Relaxed surfaces of ZnGeAl2Sb4 (I-42m)

Miller indices refer to the conventional cell with roughly a = 6.1 Å, c = 12.3 Å. A slab's termination, or an adsorbate's site, needn't be the most stable one. Unless it was free, the lattice is the bulk crystal's, which may come from another functional.

A (001) slab (12 Al, 6 Ge, 24 Sb and 6 Zn atoms), relaxed in r2SCAN with the first 24 atoms held:
48
Lattice="8.7065 0 0 0 8.7065 0 0 0 31.1264" pbc="T T F"
Sb 0 2.186 11.744
Sb 4.353 2.167 11.744
Sb 0 6.52 11.744
Sb 4.353 6.54 11.744
Ge 0 0 13.261
Zn 4.353 0 13.261
Zn 0 4.353 13.261
Ge 4.353 4.353 13.261
Sb 2.186 0 14.778
Sb 6.52 0 14.778
Sb 2.167 4.353 14.778
Sb 6.54 4.353 14.778
Al 2.177 2.177 16.322
Al 6.53 2.177 16.322
Al 2.177 6.53 16.322
Al 6.53 6.53 16.322
Sb 0 2.167 17.865
Sb 4.353 2.186 17.865
Sb 0 6.54 17.865
Sb 4.353 6.52 17.865
Zn 0 0 19.382
Ge 4.353 0 19.382
Ge 0 4.353 19.382
Zn 4.353 4.353 19.382
Ge 4.353 0.475 6.812
Zn 4.353 2.78 7.694
Zn 0 0.703 7.937
Ge 0 3.223 7.975
Sb 2.248 4.346 8.584
Sb 6.458 4.346 8.584
Sb 2.364 8.684 8.608
Sb 6.343 8.684 8.608
Al 2.18 2.116 10.205
Al 6.526 2.116 10.205
Al 2.182 6.531 10.183
Al 6.525 6.531 10.183
Sb 2.214 -0.001 20.926
Sb 6.493 -0.001 20.926
Sb 2.133 4.352 20.902
Sb 6.573 4.352 20.902
Al 1.972 2.159 22.487
Al 6.734 2.159 22.487
Al 1.969 6.546 22.486
Al 6.738 6.546 22.486
Sb 4.353 2.984 23.599
Sb 4.353 5.716 23.586
Sb 0 1.471 24.168
Sb 0 7.232 24.173

A (102) slab (10 Al, 5 Ge, 20 Sb and 5 Zn atoms), relaxed in r2SCAN:
40
Lattice="6.1564 0 0 0 17.3633 0 0 0 22.9898" pbc="T T F"
Sb 1.441 13.057 6.799
Sb 1.499 0.055 6.899
Sb 1.368 8.652 6.938
Sb 1.525 4.267 6.99
Zn 2.681 10.867 7.557
Al 2.737 6.537 7.72
Al 2.701 15.17 7.668
Ge 2.787 2.103 7.759
Sb 4.739 10.879 9.208
Al 0.231 13.014 9.162
Al 0.113 4.331 9.303
Ge 0.111 8.705 9.267
Sb 4.795 15.187 9.298
Zn 0.2 17.323 9.294
Sb 4.785 2.108 9.426
Sb 4.749 6.518 9.39
Al 3.198 10.871 11.387
Sb 1.634 4.311 11.513
Zn 3.132 6.499 11.495
Sb 1.634 8.687 11.477
Sb 1.648 13.044 11.471
Ge 3.262 15.18 11.495
Sb 1.648 17.317 11.518
Al 3.198 2.127 11.603
Sb 4.749 6.479 13.6
Sb 4.785 10.89 13.564
Ge 0.111 4.292 13.723
Al 0.113 8.667 13.687
Zn 0.2 13.038 13.695
Sb 4.795 15.174 13.692
Sb 4.739 2.119 13.781
Al 0.231 17.347 13.827
Ge 2.787 10.895 15.231
Al 2.737 6.461 15.27
Al 2.701 15.191 15.321
Zn 2.681 2.13 15.433
Sb 1.525 8.73 15.999
Sb 1.368 4.345 16.052
Sb 1.499 12.943 16.091
Sb 1.441 17.304 16.19

A (001) slab (12 Al, 6 Ge, 24 Sb and 6 Zn atoms), relaxed in r2SCAN with the first 28 atoms held:
48
Lattice="8.7065 0 0 0 8.7065 0 0 0 32.6437" pbc="T T F"
Sb 0 2.186 11.744
Sb 4.353 2.167 11.744
Sb 0 6.52 11.744
Sb 4.353 6.54 11.744
Ge 0 0 13.261
Zn 4.353 0 13.261
Zn 0 4.353 13.261
Ge 4.353 4.353 13.261
Sb 2.186 0 14.778
Sb 6.52 0 14.778
Sb 2.167 4.353 14.778
Sb 6.54 4.353 14.778
Al 2.177 2.177 16.322
Al 6.53 2.177 16.322
Al 2.177 6.53 16.322
Al 6.53 6.53 16.322
Sb 0 2.167 17.865
Sb 4.353 2.186 17.865
Sb 0 6.54 17.865
Sb 4.353 6.52 17.865
Zn 0 0 19.382
Ge 4.353 0 19.382
Ge 0 4.353 19.382
Zn 4.353 4.353 19.382
Sb 2.167 0 20.9
Sb 6.54 0 20.9
Sb 2.186 4.353 20.9
Sb 6.52 4.353 20.9
Ge 4.353 0 6.948
Zn 0 0 8.043
Sb 1.482 4.353 8.514
Sb 7.225 4.353 8.514
Sb 2.429 0 8.784
Sb 6.278 0 8.784
Al 2.151 2.365 10.204
Al 6.555 2.365 10.204
Al 2.151 6.342 10.204
Al 6.555 6.342 10.204
Al 1.949 2.197 22.456
Al 6.758 2.197 22.456
Al 1.949 6.51 22.456
Al 6.758 6.51 22.456
Sb 4.353 2.894 23.689
Sb 4.353 5.813 23.689
Sb 0 1.841 24.236
Zn 0 4.353 24.168
Sb 0 6.865 24.236
Ge 4.353 4.353 25.893

A (110) slab (6 Al, 3 Ge, 12 Sb and 3 Zn atoms), relaxed in r2SCAN with the first 8 atoms held:
24
Lattice="7.5113 0 0 -2.4654 7.0952 0 0 0 25.173" pbc="T T F"
Al 3.756 0 11.503
Sb 3.759 2.668 11.493
Al -1.233 3.548 11.503
Sb -1.229 6.216 11.513
Zn 0 0 13.68
Sb 0.019 2.645 13.68
Ge 2.523 3.548 13.68
Sb 2.554 6.209 13.68
Sb 3.603 2.78 6.739
Sb -1.383 6.325 7.046
Al 3.443 0.352 7.67
Al 5.843 3.728 7.67
Zn 2.665 3.447 9.169
Ge 7.484 0.02 9.332
Sb 0.091 2.68 9.335
Sb 2.545 6.13 9.335
Sb 3.776 2.657 15.841
Sb -1.178 6.18 15.839
Al -1.205 3.502 15.914
Al 1.342 7.084 15.914
Ge 7.158 0.251 17.485
Zn 2.125 3.83 17.494
Sb -0.143 2.721 18.257
Sb 2.429 6.337 18.257

A (211) slab (8 Al, 4 Ge, 16 Sb and 4 Zn atoms), relaxed in r2SCAN with the first 12 atoms held:
32
Lattice="7.5113 0 0 -0.0576 11.4987 0 0 0 24.6951" pbc="T T F"
Al 6.221 5.743 10.498
Sb 3.702 6.561 10.822
Zn 4.988 1.635 11.169
Sb 2.496 2.456 11.505
Al 3.698 9.027 11.841
Sb 1.179 9.837 12.183
Ge 2.465 4.919 12.512
Sb 7.473 5.754 12.854
Al 1.233 0.811 13.184
Sb 6.225 1.629 13.508
Zn 7.454 8.203 13.855
Sb 4.962 9.023 14.191
Sb 2.35 4.047 7.304
Sb 1.027 11.42 7.922
Ge 4.301 2.585 8.056
Al 3.62 0.202 8.479
Sb 7.241 7.356 8.584
Zn 2.022 6.162 8.848
Al 1.244 2.352 9.086
Sb 6.288 3.276 9.55
Ge 0.096 9.71 9.758
Sb 5.116 10.611 10.24
Al 6.269 4.04 14.657
Sb 3.664 4.958 14.908
Ge 5.07 0.003 15.192
Al 3.116 7.554 15.401
Sb 2.601 0.855 15.528
Zn 1.92 3.349 16.055
Sb 0.814 8.021 16.471
Al 0.845 10.629 16.512
Sb 7.105 3.423 17.146
Sb 6.374 0.583 17.458

A (103) slab (12 Al, 6 Ge, 24 Sb and 6 Zn atoms), relaxed in r2SCAN with the first 18 atoms held:
48
Lattice="6.1564 0 0 0 22.1584 0 0 0 24.4843" pbc="T T F"
Ge 3.078 9.33 10.541
Ge 0 20.409 10.541
Sb 4.61 0.377 10.952
Sb 1.532 11.457 10.952
Al 0 2.507 11.392
Al 3.078 13.586 11.392
Sb 4.624 4.649 11.824
Sb 1.546 15.728 11.824
Zn 0 6.764 12.242
Zn 3.078 17.843 12.242
Sb 4.624 8.879 12.66
Sb 1.546 19.958 12.66
Al 0 11.021 13.092
Al 3.078 22.1 13.092
Sb 1.532 2.071 13.532
Sb 4.61 13.15 13.532
Ge 3.078 4.198 13.943
Ge 0 15.277 13.943
Sb 4.562 5.458 7.426
Sb 2.186 15.883 7.772
Ge 5.314 3.006 8.082
Sb 4.243 9.769 8.189
Sb 1.278 20.6 8.204
Al 5.711 7.573 8.509
Al 2.7 18.358 8.638
Sb 4.346 14.25 9.129
Zn 2.655 0.427 9.197
Sb 1.557 2.869 9.186
Zn 5.636 11.717 9.209
Al 3.091 5.038 9.626
Al 0.141 16.022 9.611
Sb 1.551 7.181 10.151
Sb 4.784 18.191 10.2
Sb 1.706 6.416 14.284
Sb 4.629 17.426 14.333
Al 3.22 8.585 14.873
Al 0.013 19.569 14.858
Zn 5.733 2.021 15.287
Zn 2.558 12.89 15.275
Sb 4.635 21.738 15.298
Sb 1.268 10.358 15.356
Al 5.779 6.249 15.846
Al 2.633 17.034 15.976
Sb 4.356 4.007 16.281
Sb 1.165 14.838 16.295
Ge 2.235 21.601 16.403
Sb 5.264 8.725 16.712
Sb 1.484 19.149 17.058

A (114) slab (10 Al, 5 Ge, 20 Sb and 5 Zn atoms), relaxed in r2SCAN with the first 16 atoms held:
40
Lattice="8.7065 0 0 4.3533 10.643 0 0 0 25.5739" pbc="T T F"
Al 2.177 3.541 10.912
Al 6.53 3.541 10.912
Sb 6.54 6.209 10.923
Sb 10.873 6.209 10.923
Sb 4.353 9.743 12.147
Ge 4.353 7.082 12.164
Zn 8.707 7.082 12.164
Sb 8.707 9.727 12.159
Sb 2.186 2.648 13.426
Sb 6.52 2.648 13.426
Al 6.53 10.623 13.416
Al 10.883 10.623 13.416
Zn 4.353 3.521 14.668
Ge 8.707 3.521 14.668
Sb 4.353 6.166 14.663
Sb 8.707 6.182 14.651
Ge 8.707 3.332 6.692
Sb 4.353 6.356 6.712
Sb 8.707 5.679 7.828
Zn 4.353 4.197 7.959
Sb 6.591 9.752 8.079
Sb 10.822 9.752 8.079
Al 6.305 7.117 8.404
Al 11.108 7.117 8.404
Sb 8.707 3.152 9.371
Zn 4.353 9.886 9.487
Ge 8.707 10.349 9.573
Sb 4.353 2.42 9.785
Sb 6.631 9.719 15.939
Sb 10.782 9.719 15.939
Al 6.479 7.035 15.974
Al 10.934 7.035 15.974
Zn 8.707 0.093 16.647
Sb 4.353 2.32 17.077
Sb 8.707 2.718 17.236
Ge 8.707 10.3 17.605
Al 2.38 3.887 17.751
Al 6.326 3.887 17.751
Sb 2.889 6.318 18.526
Sb 5.817 6.318 18.526
